Relaxed structures: Pm-3m TlCl(110) on Pm-3m TlBr(110)

1 cell of TlCl(110) on 1 of TlBr(110), with [001] along [001]; the film is strained by +4.1% and +4.1% in the plane and −3.5% along its normal. The learned potential PET-MAD placed the film on the substrate, for up to three pairs of terminations. DFT then relaxed up to 6 Å on each side of the interface, with the rest of the substrate held and the rest of the film rigid, and the same atoms of each slab alone.

The interface (7 Br, 7 Cl and 14 Tl atoms), relaxed in r2SCAN+rVV10:
28
Lattice="3.9523 0 0 0 5.5893 0 0 0 50.4" pbc="T T F"
Tl 3.936 5.584 7.449
Br 1.959 2.802 7.455
Br 1.966 0.004 10.192
Tl 3.947 2.798 10.2
Tl 0 0 13.072
Br 1.976 2.795 13.072
Br 1.976 0 15.867
Tl 0 2.795 15.867
Tl 0 0 18.661
Br 1.976 2.795 18.661
Tl 0.006 2.792 21.486
Br 1.978 5.587 21.5
Br 1.992 2.791 24.293
Tl 3.948 5.587 24.35
Tl 0.085 2.793 27.046
Cl 1.957 5.586 26.999
Cl 1.998 2.792 29.623
Tl 3.863 5.587 29.613
Tl 0.002 2.793 32.219
Cl 1.978 5.588 32.219
Cl 1.978 2.793 34.808
Tl 0.002 5.588 34.808
Tl 0.002 2.793 37.397
Cl 1.978 5.588 37.397
Tl 0.008 0 40.151
Cl 1.975 2.798 40.206
Cl 1.974 0 42.673
Tl 3.946 2.785 42.688

The strained slab of Pm-3m TlCl(110) alone (7 Cl and 7 Tl atoms), relaxed in r2SCAN+rVV10:
14
Lattice="3.9523 0 0 0 5.5893 0 0 0 30.24" pbc="T T F"
Cl 1.976 0.224 7.439
Tl 0.014 2.607 7.419
Cl 1.982 2.875 9.912
Tl 3.931 5.52 9.937
Tl 0.005 2.792 12.56
Cl 1.981 5.587 12.56
Cl 1.981 2.792 15.149
Tl 0.005 5.587 15.149
Tl 0.005 2.792 17.738
Cl 1.981 5.587 17.738
Cl 1.978 2.796 20.547
Tl 0.011 5.589 20.493
Tl 3.949 2.784 23.029
Cl 1.977 5.589 23.014
